Relaxed point defects in AgMg2InSe4 (Cm)

Each is one defect in a periodic cell, named by the atoms that it adds and removes. Nearby atoms may have rearranged, and its site needn't be the most stable one. Unless it was free, the lattice is the bulk crystal's, which may come from another functional.

One Se vacancy (Ag6In6Mg12Se23, charge +2), relaxed in r2SCAN+rVV10:
47
Lattice="4.3522 -6.3566 6.5498 4.3522 6.3566 6.5498 -11.0915 -6.3566 6.4917" pbc="T T T"
Mg 0.567 -0.005 3.165
In -2.185 -2.233 3.448
Se -7.423 -4.238 4.499
Se 0.248 -2.153 4.517
Se -3.987 -2.126 5.2
Ag -3.245 -4.261 6.527
Ag -3.283 -0.001 6.554
Ag 4.425 -2.676 6.991
Ag 4.437 2.686 6.981
Mg 0.129 -6.362 7.126
Mg -7.738 -4.242 7.065
Mg -0.012 -2.105 7.106
Mg -0.009 2.092 7.109
Se -8.794 -6.359 7.875
Se -1.046 -4.269 7.858
Se -1.111 -0.006 7.89
Se -5.383 -4.162 8.245
Se 2.285 -2.09 8.369
Se 2.294 2.079 8.361
Se 2.456 -6.362 8.496
In -4.94 -6.355 9.408
In -5.44 -2.08 9.919
In 2.161 -4.137 10.003
In 2.265 -0.002 9.984
Mg -1.694 -8.54 10.28
Mg -1.704 -4.175 10.275
Mg 5.918 -2.127 10.308
Mg -1.75 -0.003 10.313
Mg 5.925 2.114 10.316
Se -2.968 -6.359 11.024
Se -3.076 -2.121 11.047
Se 4.595 -4.216 11.068
Se 4.665 -0.006 11.084
Se -7.338 -10.565 11.598
Se -7.346 -2.151 11.593
Se 0.397 -0.01 11.696
Se 0.352 -4.24 11.751
Ag -6.643 -0.003 12.974
Ag 1.098 -2.112 13.093
Mg -3.299 -6.357 13.63
Mg -3.391 -2.121 13.612
Se -4.409 -8.451 14.402
Se -4.408 -4.266 14.409
Se 3.308 -2.1 14.409
Se -1.036 -2.2 14.8
Se -1.008 -6.359 14.87
In -1.082 -4.285 16.474

One Se vacancy (Ag6In6Mg12Se23, charge -2), loosely relaxed in r2SCAN+rVV10:
47
Lattice="4.3522 -6.3566 6.5498 4.3522 6.3566 6.5498 -11.0915 -6.3566 6.4917" pbc="T T T"
In -2.02 -2.187 3.304
Mg 1.909 -0.006 4.148
Se -7.394 -4.264 4.579
Se 0.388 -2.108 4.562
Se 0.394 2.094 4.57
Se -3.879 -2.167 5.112
Ag -11.063 -6.356 6.521
Ag -3.364 -0.019 6.501
Ag -3.394 -4.277 6.617
Mg 0.081 -2.102 7.148
Mg 0.028 -6.356 7.172
Mg -7.768 -4.191 7.208
Mg 0.076 2.101 7.154
Se -1.12 -4.214 7.901
Se -1.149 -0.003 7.881
Se -8.852 -6.36 8.038
Se 2.491 -2.042 8.159
Se 2.479 2.05 8.178
Se 2.337 -6.356 8.365
Se -5.43 -4.256 8.389
In 2.356 -0.003 9.791
In 2.331 -4.162 9.861
In -5.405 -2.151 9.892
In -5.683 -6.364 10.272
Mg 6.035 -2.137 10.293
Mg -1.697 -0.007 10.348
Mg 6.037 2.126 10.292
Mg -1.714 -8.466 10.375
Mg -1.716 -4.258 10.376
Se -2.999 -6.363 11.128
Se -3.045 -2.104 11.129
Se 4.714 -0.005 11.105
Se 0.531 -0.008 11.591
Se -7.236 -10.419 11.681
Se 0.465 -4.221 11.672
Se -7.239 -2.294 11.685
Ag -7.143 -7.715 12.376
Ag -7.139 -4.989 12.385
Ag 0.964 -2.102 13.153
Mg -3.4 -6.359 13.692
Mg -3.414 -2.174 13.758
Se -4.755 -8.437 14.248
Se -4.758 -4.282 14.248
Se 3.231 -2.141 14.45
Se -1.062 -6.361 14.92
Se -1.073 -2.111 14.932
In -1.049 -4.211 16.439

One Se vacancy (Ag6In6Mg12Se23, charge +1, atomic moments summing to 0.6 μB), relaxed in r2SCAN+rVV10:
47
Lattice="4.3522 -6.3566 6.5498 4.3522 6.3566 6.5498 -11.0915 -6.3566 6.4917" pbc="T T T"
Mg 0.602 -0.002 3.141
In -2.191 -2.232 3.409
Se -7.401 -4.241 4.511
Se 0.247 -2.153 4.498
Se -3.985 -2.165 5.165
Ag -3.332 -0.013 6.5
Ag -3.249 -4.27 6.585
Ag 4.437 -2.63 6.877
Ag 4.448 2.634 6.876
Mg 0.123 -6.361 7.115
Mg -7.629 -4.208 7.104
Mg -0.02 -2.092 7.098
Mg -0.016 2.089 7.098
Se -8.733 -6.358 7.873
Se -1.014 -4.262 7.879
Se -1.146 -0.001 7.871
Se -5.327 -4.255 8.326
Se 2.305 -2.077 8.324
Se 2.31 2.073 8.322
Se 2.485 -6.359 8.461
In -5.395 -2.133 9.848
In -5.601 -6.355 10.021
In 2.152 -4.13 9.96
In 2.271 0 9.957
Mg -1.769 -8.469 10.295
Mg -1.773 -4.247 10.295
Mg 5.944 -2.122 10.292
Mg -1.732 -0.002 10.324
Mg 5.951 2.114 10.301
Se -3.059 -6.358 11.027
Se 4.593 -4.208 11.046
Se -3.053 -2.119 11.061
Se 4.671 -0.003 11.074
Se -7.311 -2.126 11.547
Se -7.303 -10.609 11.558
Se 0.361 -4.214 11.718
Se 0.434 -0.011 11.688
Ag -6.558 -0.017 12.96
Ag 1.094 -2.112 13.138
Mg -3.257 -6.356 13.579
Mg -3.276 -2.151 13.655
Se -4.424 -8.439 14.378
Se -4.42 -4.274 14.386
Se 3.334 -2.101 14.428
Se -0.994 -6.358 14.866
Se -0.977 -2.106 14.881
In -1.041 -4.228 16.403

One Mg vacancy (Ag6In6Mg11Se24, charge -2), relaxed in r2SCAN+rVV10:
47
Lattice="4.3522 -6.3566 6.5498 4.3522 6.3566 6.5498 -11.0915 -6.3566 6.4917" pbc="T T T"
In -1.95 -2.121 3.416
Se -7.429 -4.235 4.508
Se 0.362 -2.076 4.535
Se 0.359 2.074 4.536
Se -3.926 -2.113 5.057
Ag -3.381 -4.224 6.526
Ag -3.345 0.002 6.522
Ag -10.878 -6.352 6.562
Mg 0.044 -6.358 7.147
Mg -7.779 -4.326 7.135
Mg 0.028 -2.132 7.064
Mg 0.027 2.129 7.064
Se -1.149 -4.241 7.844
Se -1.122 -0.002 7.853
Se -8.824 -6.357 8.046
Se -5.401 -4.236 8.332
Se 2.345 -2.135 8.338
Se 2.345 2.129 8.338
Se 2.345 -6.357 8.354
In -5.485 -2.132 9.902
In 2.298 -0.002 9.877
In -5.58 -6.358 9.951
In 2.4 -4.239 9.969
Mg -1.757 -8.465 10.292
Mg -1.761 -4.249 10.289
Mg -1.762 -0.001 10.289
Mg 5.966 -2.183 10.364
Mg 5.966 2.181 10.361
Se -3.1 -6.358 11.045
Se -3.077 -2.124 11.058
Se 4.671 -0.001 11.081
Se -7.514 -6.359 11.511
Se 0.423 -4.244 11.606
Se 0.426 0 11.615
Se -7.291 -10.6 11.673
Se -7.292 -2.112 11.676
Ag -6.673 -8.293 12.975
Ag -6.676 -4.415 12.972
Ag 0.976 -2.131 13.073
Mg -3.385 -6.357 13.652
Mg -3.428 -2.032 13.685
Se -4.497 -8.487 14.389
Se -4.498 -4.228 14.386
Se 3.204 -2.118 14.395
Se -1.047 -6.357 14.879
Se -1.047 -2.12 14.878
In -1.131 -4.224 16.449

One In vacancy (Ag6In5Mg12Se24, charge -3), loosely relaxed in r2SCAN+rVV10:
47
Lattice="4.3522 -6.3566 6.5498 4.3522 6.3566 6.5498 -11.0915 -6.3566 6.4917" pbc="T T T"
In -2.081 -2.134 3.349
Mg 1.76 -0.002 3.786
Se -7.402 -4.243 4.54
Se 0.309 -2.108 4.52
Se 0.313 2.109 4.521
Se -3.898 -2.158 5.103
Ag -3.378 -0.01 6.544
Ag -3.538 -4.219 6.72
Mg -0.044 -6.352 7.144
Mg 0.039 -2.119 7.125
Mg 0.033 2.121 7.124
Mg -7.619 -4.229 7.192
Se -8.904 -6.358 7.765
Se -1.148 -4.211 7.879
Se -1.122 -0.001 7.886
Se 2.296 -6.357 8.333
Se 2.39 -2.113 8.299
Se 2.378 2.115 8.305
Se -5.435 -4.325 8.483
In -5.431 -2.202 9.834
In 2.279 -4.22 9.896
In 2.26 -0.001 9.887
Mg 6.014 -2.123 10.3
Mg 6.01 2.124 10.301
Mg -1.794 -8.384 10.373
Mg -1.788 -4.332 10.375
Mg -1.733 0 10.37
Se -3.075 -6.356 11.064
Se -3.047 -2.118 11.09
Se 4.649 -0.001 11.087
Se -7.113 -6.354 11.278
Se -7.303 -10.594 11.609
Se -7.3 -2.124 11.607
Se 0.464 -4.214 11.652
Se 0.475 -0.008 11.684
Ag -6.73 -8.283 12.855
Ag -6.746 -4.431 12.871
Ag 0.82 -2.154 13.272
Mg -3.353 -6.357 13.561
Mg -3.271 -2.132 13.742
Se -4.561 -8.475 14.339
Se -4.566 -4.24 14.341
Se 3.208 -2.139 14.43
Se -1.056 -6.363 14.905
Se -1.085 -2.043 15.028
In -1.083 -4.165 16.383
Ag -2.396 -6.362 19.568

One In vacancy (Ag6In5Mg12Se24, charge -2, atomic moments summing to 0.7 μB), relaxed in r2SCAN+rVV10:
47
Lattice="4.3522 -6.3566 6.5498 4.3522 6.3566 6.5498 -11.0915 -6.3566 6.4917" pbc="T T T"
In -2.05 -2.131 3.362
Mg 1.702 -0.007 3.705
Se -7.387 -4.23 4.539
Se 0.332 -2.107 4.552
Se 0.336 2.096 4.551
Se -3.861 -2.171 5.124
Ag -3.515 -4.257 6.727
Mg -0.035 -6.361 7.18
Mg -7.697 -4.21 7.164
Mg 0.014 -2.122 7.166
Mg 0.014 2.116 7.165
Se -8.995 -6.355 7.685
Se -1.147 -4.226 7.907
Se -1.148 -0.003 7.89
Se 2.324 -6.361 8.34
Se 2.385 -2.111 8.314
Se 2.387 2.104 8.309
Se -5.485 -4.306 8.435
In -5.393 -2.217 9.847
In 2.306 -4.235 9.915
In 2.309 -0.001 9.911
Mg 6.03 -2.14 10.331
Mg 6.03 2.131 10.339
Mg -1.761 -8.369 10.401
Mg -1.758 -4.347 10.402
Mg -1.724 -0.001 10.368
Se -6.995 -6.352 10.946
Se -3.071 -6.357 11.094
Se -3.033 -2.131 11.089
Se 4.695 -0.005 11.121
Se -7.26 -10.434 11.673
Se 0.494 -4.2 11.675
Se -7.259 -2.282 11.665
Se 0.492 -0.008 11.669
Ag -6.784 -7.994 12.844
Ag -6.743 -4.705 12.839
Ag 0.926 -6.364 13.113
Ag 0.826 -2.115 13.282
Mg -3.339 -6.356 13.591
Mg -3.34 -2.138 13.715
Se -4.625 -8.446 14.347
Se -4.614 -4.259 14.357
Se 3.201 -2.138 14.456
Se -1.073 -6.355 14.963
Se -1.136 -2.044 14.999
In -1.045 -4.139 16.402
Ag -2.485 -6.36 19.4

One interstitial Se atom (Ag6In6Mg12Se25, charge -2), loosely relaxed in r2SCAN+rVV10:
49
Lattice="4.3522 -6.3566 6.5498 4.3522 6.3566 6.5498 -11.0915 -6.3566 6.4917" pbc="T T T"
In -2.172 -2.088 3.51
Mg 1.604 0.199 3.704
Se 0.281 -1.988 4.516
Se -7.434 -4.287 4.709
Se 0.358 2.265 5.071
Se -4.042 -2.106 5.235
Ag 4.053 -6.275 6.534
Ag 4.294 2.232 6.493
Ag -3.494 -4.284 6.609
Mg -0.133 -6.413 7.073
Mg 0.064 -2.017 7.127
Mg -8.007 -4.202 7.278
Mg 0.001 2.188 7.53
Se -1.13 -4.175 7.661
Se -7.962 -6.648 7.985
Se -1.158 0.011 8.019
Se -5.512 -4.119 8.335
Se 2.348 -1.999 8.345
Se 2.044 -6.519 8.372
Se 5 -4.714 8.384
Se 2.398 2.153 8.517
In -5.794 -6.433 9.636
In 2.741 -4.265 9.77
In -5.36 -2.084 9.879
In 2.293 -0.003 10
Mg -1.657 -4.34 10.111
Mg 5.958 -2.26 10.239
Mg 5.896 2.207 10.233
Mg -1.905 -8.421 10.469
Mg -1.719 -0.014 10.478
Se -3.204 -6.257 10.93
Se -2.942 -2.228 10.982
Se 4.709 -0.014 11.058
Se 0.61 -4.337 11.309
Se -7.4 -10.406 11.51
Se -7.258 -1.997 11.558
Se -7.358 -6.289 11.671
Se 0.471 -0.112 11.777
Ag 1.115 -6.236 13.029
Ag 1.121 -2.445 12.954
Ag -6.628 -8.385 13.105
Mg -3.188 -6.181 13.53
Mg -2.968 -2.429 13.559
Se -4.354 -8.179 14.342
Se -4.541 -4.214 14.289
Se 3.087 -2.084 14.589
Se -0.911 -6.311 14.873
Se -0.731 -2.362 14.909
In -1.046 -4.317 16.547

One interstitial Se atom (Ag6In6Mg12Se25, charge -1, atomic moments summing to 0.7 μB), loosely relaxed in r2SCAN+rVV10:
49
Lattice="4.3522 -6.3566 6.5498 4.3522 6.3566 6.5498 -11.0915 -6.3566 6.4917" pbc="T T T"
In -2.157 -2.156 3.519
Mg 1.569 0.243 3.682
Se 0.288 -1.955 4.525
Se -7.424 -4.268 4.7
Se 0.374 2.33 4.938
Se -4.029 -2.127 5.226
Ag -3.477 -4.298 6.602
Mg -0.118 -6.378 7.106
Mg 0.033 -2.016 7.135
Mg -7.979 -4.197 7.27
Mg 0.012 2.203 7.431
Se -1.14 -4.17 7.712
Se -8.058 -6.64 8.013
Se -1.149 0.047 7.986
Se 4.878 -4.689 8.258
Se -5.505 -4.137 8.336
Se 2.323 -1.986 8.35
Se 2.117 -6.574 8.359
Se 2.387 2.131 8.477
In -5.794 -6.424 9.667
In 2.653 -4.25 9.745
In -5.346 -2.074 9.862
In 2.264 0.01 10
Mg -1.707 -4.336 10.151
Mg 5.927 2.263 10.259
Mg 5.991 -2.032 10.392
Mg -1.696 0.014 10.446
Mg -1.882 -8.413 10.452
Se -3.229 -6.281 10.968
Se -2.948 -2.187 10.978
Se 4.68 0.101 11.099
Se 0.581 -4.369 11.319
Se -7.313 -10.504 11.499
Se -7.206 -2.07 11.624
Se -7.376 -6.381 11.696
Se 0.464 -0.128 11.786
Ag 1.165 -2.471 12.929
Ag 1.113 -6.267 13.024
Ag -6.761 -4.255 13.006
Ag -6.647 -8.488 13.136
Ag 8.503 -0.021 13.104
Mg -2.979 -2.392 13.548
Mg -3.254 -6.205 13.563
Se -4.525 -4.187 14.317
Se -4.39 -8.211 14.453
Se 3.116 -2.075 14.569
Se -0.934 -6.326 14.838
Se -0.731 -2.295 14.86
In -0.984 -4.291 16.462

One interstitial Mg atom (Ag6In6Mg13Se24, charge +2), relaxed in r2SCAN+rVV10:
49
Lattice="4.3522 -6.3566 6.5498 4.3522 6.3566 6.5498 -11.0915 -6.3566 6.4917" pbc="T T T"
In -2.288 -2.15 3.364
Mg 1.571 -0.003 3.796
Se 0.206 -2.176 4.447
Se -7.452 -4.292 4.476
Se 0.232 2.069 4.5
Se -4.065 -2.218 5.128
Ag -3.372 -4.35 6.499
Mg 4.133 1.924 6.453
Mg -7.736 -4.216 7.043
Mg -0.049 -6.422 7.079
Mg -0.033 -2.179 7.123
Mg -0.108 2.054 7.078
Se -8.845 -6.381 7.812
Se -1.16 -4.301 7.797
Se -1.203 -0.075 7.783
Ag 4.758 4.324 8.227
Se 2.289 -6.43 8.3
Se -5.434 -4.289 8.272
Se 2.303 -2.196 8.287
Se 2.259 2.049 8.296
In -5.451 -6.411 9.807
In -5.462 -2.164 9.817
In 2.192 -4.296 9.877
In 2.22 -0.122 9.889
Mg -1.787 -4.273 10.227
Mg -1.788 -0.046 10.224
Mg -1.838 -8.507 10.262
Mg 5.899 -2.187 10.332
Mg 5.899 2.024 10.305
Se -3.124 -6.371 11.026
Se -3.111 -2.159 10.998
Se 4.603 -0.07 11.038
Se -7.356 -10.624 11.534
Se -7.315 -6.51 11.592
Se 0.353 -4.298 11.612
Se -7.317 -2.266 11.631
Se 0.361 -0.064 11.591
Ag 0.931 -6.418 13.017
Ag 1.02 -2.177 12.992
Ag -6.694 -8.636 13.104
Mg -3.388 -6.397 13.598
Mg -3.302 -2.145 13.572
Se -4.718 -4.238 14.242
Se -4.501 -8.484 14.409
Se 3.187 -2.171 14.393
Se -1.103 -6.385 14.84
Se -1.034 -2.178 14.818
In -1.087 -4.275 16.412
Ag -2.389 -6.349 19.474

One interstitial In atom (Ag6In7Mg12Se24, charge +3), loosely relaxed in r2SCAN+rVV10:
49
Lattice="4.3522 -6.3566 6.5498 4.3522 6.3566 6.5498 -11.0915 -6.3566 6.4917" pbc="T T T"
In -2.158 -2.056 3.399
Mg 1.536 -0.179 3.721
Se -7.424 -4.307 4.541
Se 0.22 -2.213 4.526
Se 0.518 1.983 4.722
Se -3.97 -2.298 5.12
In 2.989 2.118 5.85
Ag -3.394 -0.233 6.553
Ag -3.2 -4.287 6.655
Mg 0.03 -6.471 7.079
Mg -7.698 -4.345 7.092
Mg 0.069 -2.082 7.102
Mg -0.276 2.073 7.207
Se -8.811 -6.51 7.816
Se -1.21 -0.116 7.918
Se -0.938 -4.268 7.998
Se 2.39 -6.412 8.276
Se -5.355 -4.297 8.308
Se 2.438 -2.148 8.371
Se 2.151 2.103 8.357
In 1.467 -4.301 9.512
In -5.396 -2.129 9.762
In -5.344 -6.383 9.874
In 2.163 -0.068 9.959
Mg 5.413 -2.198 10.052
Mg -1.8 -8.536 10.342
Mg 5.894 2.069 10.321
Mg -1.802 -4.263 10.439
Mg -1.78 -0.06 10.355
Se -3.06 -6.396 11.111
Se -3.128 -2.159 11.1
Se 4.556 -0.016 11.051
Se -7.505 -1.888 11.328
Se -7.354 -10.553 11.558
Se -7.296 -6.545 11.606
Se 0.378 0.028 11.724
Se 0.397 -4.365 11.78
Ag 1.054 -2.15 12.943
Ag -6.617 -12.52 13.021
Ag -6.561 -8.659 13.118
Ag -6.092 -2.52 13.361
Mg -3.426 -6.378 13.65
Mg -3.119 -2.226 13.727
Se -4.396 -8.556 14.415
Se -4.575 -4.238 14.374
Se 3.147 -2.096 14.456
Se -1.094 -6.336 14.844
Se -0.869 -2.154 14.916
In -1.052 -4.271 16.473

One interstitial In atom (Ag6In7Mg12Se24, charge +2, atomic moments summing to 0.7 μB), relaxed in r2SCAN+rVV10:
49
Lattice="4.3522 -6.3566 6.5498 4.3522 6.3566 6.5498 -11.0915 -6.3566 6.4917" pbc="T T T"
In -2.184 -2.152 3.44
Mg 1.505 -0.166 3.722
Se -7.463 -4.311 4.522
Se 0.221 -2.215 4.551
Se 0.396 2.002 4.637
Se -3.993 -2.261 5.193
In 3.019 2.165 5.786
Ag -3.272 -0.164 6.544
Ag -3.149 -4.289 6.652
Mg 0.045 -6.494 7.112
Mg -7.711 -4.335 7.078
Mg 0.092 -2.103 7.126
Mg -0.122 2.064 7.214
Se -8.817 -6.5 7.815
Se -0.907 -4.288 7.989
Se -1.135 -0.095 7.952
Se 2.385 -6.478 8.319
Se -5.371 -4.296 8.284
Se 2.416 -2.131 8.415
Se 2.242 2.034 8.45
In 1.636 -4.324 9.585
In -5.415 -2.096 9.701
In -5.39 -6.416 9.826
Mg 5.519 -2.164 10.097
In 2.094 -0.072 10.059
Mg 5.867 2.046 10.317
Mg -1.796 -8.548 10.364
Mg -1.812 -4.275 10.382
Mg -1.79 -0.062 10.377
Se -3.089 -6.402 11.066
Se -3.147 -2.172 11.058
Se 4.539 -0.034 11.095
Se -7.459 -1.692 11.234
Se -7.319 -6.605 11.53
Se -7.379 -10.525 11.558
Se 0.363 -4.369 11.746
Se 0.305 -0.018 11.841
Ag 1.11 -2.215 12.965
Ag -6.65 -12.464 13.068
Ag -6.622 -8.619 13.147
Ag -6.146 -2.468 13.372
Mg -3.426 -6.361 13.619
Mg -3.169 -2.237 13.689
Se -4.415 -8.541 14.377
Se -4.616 -4.241 14.352
Se 3.187 -2.149 14.481
Se -1.061 -6.303 14.765
Se -0.901 -2.19 14.865
In -1.105 -4.283 16.448

Se in place of one Ag atom (Ag5In6Mg12Se25, charge +1), relaxed in r2SCAN+rVV10:
48
Lattice="4.3522 -6.3566 6.5498 4.3522 6.3566 6.5498 -11.0915 -6.3566 6.4917" pbc="T T T"
In -2.151 -2.146 3.49
Mg 1.176 0 3.595
Se -7.411 -4.216 4.446
Se 0.255 -2.164 4.62
Se 0.263 2.165 4.62
Se -4.006 -2.213 5.21
Ag -3.229 -4.34 6.596
Ag 4.323 1.587 6.626
Ag 4.343 -1.633 6.696
Mg -7.724 -4.164 7.006
Mg 0.222 -6.35 7.247
Mg 0.027 -2.084 7.223
Mg 0.04 2.088 7.225
Se -9.042 -6.341 7.606
Se -1.219 0.006 7.822
Se -1.032 -4.267 7.903
Se -5.418 -4.257 8.226
Se 2.342 -2.105 8.44
Se 2.358 2.096 8.431
Se 2.508 -6.358 8.555
In -5.449 -6.352 9.806
In -5.412 -2.149 9.821
In 2.205 -4.218 10.047
In 2.365 0 10.026
Mg -1.741 -8.436 10.312
Mg -1.746 -4.258 10.309
Mg -1.712 0.009 10.274
Mg 6.019 -2.149 10.423
Mg 6.008 2.157 10.399
Se -3.06 -2.119 10.994
Se -3.14 -6.349 11.066
Se 4.785 0.004 11.174
Se -7.535 -6.415 11.275
Se -7.168 -10.266 11.673
Se -7.165 -2.437 11.701
Se 0.429 -0.015 11.656
Se 0.343 -4.169 11.759
Ag 0.909 -6.371 13.027
Ag 1.145 -2.055 13.139
Mg -3.378 -2.168 13.553
Mg -3.419 -6.337 13.673
Se -4.534 -8.468 14.439
Se -4.573 -4.217 14.407
Se 3.335 -2.083 14.457
Se -1.058 -2.08 14.753
Se -1.108 -6.345 14.88
In -1.048 -4.176 16.355
Se -2.093 -6.342 18.907

Se in place of one Mg atom (Ag6In6Mg11Se25, charge -2), relaxed in r2SCAN+rVV10:
48
Lattice="4.3522 -6.3566 6.5498 4.3522 6.3566 6.5498 -11.0915 -6.3566 6.4917" pbc="T T T"
In -2.093 -2.066 3.306
Mg 1.671 -0.068 3.777
Se 0.325 -2.184 4.458
Se 0.42 2.087 4.512
Se -3.97 -1.98 5.032
Ag -3.255 -4.026 6.474
Ag 4.269 -6.28 6.757
Mg 0.131 -2.557 7.062
Mg 0.203 1.612 7.054
Mg -7.702 -4.156 7.269
Se -1.152 -0.497 7.662
Se -8.834 -6.322 7.834
Se -1.157 -4.567 7.823
Se -1.267 -7.375 7.883
Se 2.417 2.128 8.288
Se 2.194 -6.322 8.357
Se -5.326 -4.149 8.36
Se 2.39 -2.175 8.356
In -5.359 -6.261 9.944
In -5.32 -2.005 9.929
In 2.403 0.001 9.904
Mg -1.744 0.486 9.931
In 2.344 -4.301 9.953
Mg -1.773 -8.367 10.181
Mg -1.696 -4.101 10.227
Mg 5.962 2.051 10.241
Mg 5.999 -2.027 10.416
Se -2.926 -1.882 10.988
Se -3.023 -6.211 11.148
Se 4.674 0.028 11.105
Se -3.147 -10.432 11.271
Se 0.351 0.344 11.369
Se -7.326 -10.605 11.592
Se -7.257 -6.364 11.642
Se 0.454 -3.908 11.626
Se -7.208 -2.023 11.628
Ag 1.037 -6.111 12.896
Ag -6.641 -4.191 12.997
Ag 0.978 -1.596 12.994
Ag -6.668 -8.527 13.065
Mg -3.243 -2.004 13.576
Mg -3.269 -6.276 13.713
Se -4.406 -4.122 14.319
Se -4.479 -8.363 14.454
Se 2.662 -3.598 14.637
Se -0.923 -6.24 14.88
Se -0.983 -2.01 14.901
In -1.052 -4.127 16.491

Se in place of one Mg atom (Ag6In6Mg11Se25, charge -1, atomic moments summing to 0.7 μB), relaxed in r2SCAN+rVV10:
48
Lattice="4.3522 -6.3566 6.5498 4.3522 6.3566 6.5498 -11.0915 -6.3566 6.4917" pbc="T T T"
In -2.058 -2.05 3.293
Mg 1.672 -0.042 3.727
Se 0.385 2.093 4.438
Se 0.32 -2.137 4.479
Se -7.387 -4.137 4.614
Se -3.99 -2.016 4.957
Ag -3.338 -4.013 6.454
Ag 4.284 -6.293 6.729
Mg 0.233 1.685 6.969
Mg 0.095 -2.366 7.082
Mg -7.675 -4.159 7.178
Se -8.819 -6.309 7.793
Se -1.208 -4.365 7.835
Se -1.17 -0.301 7.766
Se -1.184 -7.097 7.866
Se 2.166 -6.338 8.298
Se 2.376 -2.146 8.343
Se 2.39 2.113 8.321
Se -5.341 -4.152 8.357
In -5.41 -6.263 9.938
In 2.318 -4.303 9.879
In -5.399 -2.022 9.926
In 2.444 -0.003 9.918
Mg -1.817 -8.286 10.143
Mg -1.729 0.136 10.206
Mg -1.757 -4.135 10.264
Mg 5.973 2.07 10.293
Mg 5.99 -2.026 10.359
Se -3.012 -1.993 11.069
Se 4.701 0.026 11.12
Se -3.073 -6.225 11.161
Se -7.286 -10.597 11.597
Se -7.295 -6.35 11.641
Se 0.444 -4.036 11.617
Se -7.264 -2.039 11.637
Se 0.463 0.147 11.558
Ag 0.987 -6.243 12.933
Ag -6.67 -8.506 13.048
Ag -6.663 -4.191 13.011
Ag 1.224 -1.873 12.967
Mg -3.301 -6.269 13.735
Mg -3.246 -2.038 13.667
Se -4.47 -8.391 14.407
Se -4.451 -4.131 14.36
Se 2.779 -3.284 14.495
Se -0.949 -6.262 14.888
Se -0.937 -2.019 14.902
In -1.017 -4.146 16.494

Se in place of one In atom (Ag6In5Mg12Se25, charge +1), relaxed in r2SCAN+rVV10:
48
Lattice="4.3522 -6.3566 6.5498 4.3522 6.3566 6.5498 -11.0915 -6.3566 6.4917" pbc="T T T"
In -2.077 -2.112 3.382
Mg 1.59 -0.002 3.728
Se -7.418 -4.259 4.525
Se 0.32 -2.11 4.55
Se 0.319 2.102 4.553
Se -3.981 -2.055 5.077
Ag -11.05 -6.349 6.524
Ag -3.403 -4.16 6.49
Ag 4.36 -2.19 6.56
Ag -3.298 -0.005 6.573
Mg 0.012 -6.363 7.143
Mg -7.68 -4.216 7.117
Mg 0.019 -2.132 7.153
Mg 0.018 2.125 7.156
Se -8.805 -6.36 7.824
Se -1.164 -4.244 7.816
Se -1.097 -0.005 7.877
Se -5.347 -4.115 8.294
Se 2.343 -6.359 8.355
Se 2.341 -2.122 8.362
Se 2.345 2.116 8.355
Se -5.463 -6.372 9.945
In 2.273 -4.251 9.936
In -5.432 -2.08 9.905
In 2.278 -0.001 9.935
Mg -1.792 -8.525 10.243
Mg -1.786 -4.202 10.247
Mg 5.944 -2.118 10.328
Mg -1.73 -0.006 10.311
Mg 5.944 2.109 10.324
Se -3.108 -6.369 11.089
Se -3.065 -2.111 11.073
Se 4.652 -0.004 11.096
Se -7.323 -10.615 11.612
Se -7.109 -6.356 11.598
Se 0.374 -4.306 11.635
Se -7.319 -2.092 11.611
Se 0.429 0.014 11.665
Ag -6.723 -4.157 13.046
Ag 0.943 -2.175 13.021
Mg -3.358 -6.363 13.731
Mg -3.33 -2.145 13.662
Se -4.529 -8.479 14.379
Se -4.522 -4.243 14.376
Se 3.178 -2.121 14.361
Se -1.019 -6.359 14.858
Se -0.996 -2.237 14.856
In -1.08 -4.289 16.46

Ag in place of one Se atom (Ag7In6Mg12Se23, charge +1), relaxed in r2SCAN+rVV10:
48
Lattice="4.3522 -6.3566 6.5498 4.3522 6.3566 6.5498 -11.0915 -6.3566 6.4917" pbc="T T T"
In -2.086 -2.115 3.347
Mg 1.504 -0.003 3.635
Se -7.392 -4.237 4.499
Se 0.33 -2.127 4.507
Se 0.32 2.113 4.507
Se -3.931 -2.126 5.074
Ag 3.668 0 5.642
Ag -3.357 -4.226 6.541
Ag -3.303 -0.005 6.485
Ag 4.413 -2.467 6.745
Ag 4.431 2.467 6.727
Mg 0.04 -6.365 7.126
Mg -7.64 -4.23 7.095
Mg -0.005 -2.13 7.111
Mg -0.001 2.118 7.113
Se -8.837 -6.359 7.758
Se -1.113 -4.252 7.832
Se -1.108 -0.006 7.84
Se 2.385 -6.359 8.322
Se 2.323 -2.093 8.333
Se 2.334 2.076 8.323
Se -5.379 -4.309 8.379
In -5.393 -2.142 9.848
In 2.252 -4.255 9.909
In 2.249 -0.004 9.964
In -5.669 -6.36 10.102
Mg -1.767 -8.457 10.265
Mg -1.776 -4.26 10.265
Mg 5.932 -2.107 10.267
Mg -1.745 -0.006 10.282
Mg 5.948 2.093 10.275
Se -3.108 -6.36 11.014
Se -3.049 -2.126 11.05
Se 4.65 -0.004 11.069
Se -7.308 -10.592 11.539
Se -7.324 -2.131 11.531
Se 0.404 -4.242 11.634
Se 0.397 -0.005 11.675
Ag 0.989 -2.14 13.093
Mg -3.235 -6.357 13.577
Mg -3.287 -2.131 13.647
Se -4.441 -8.438 14.342
Se -4.437 -4.278 14.347
Se 3.235 -2.12 14.379
Se -0.968 -6.359 14.857
Se -1.027 -2.055 14.93
In -1.032 -4.219 16.4
Ag -2.364 -6.367 19.5
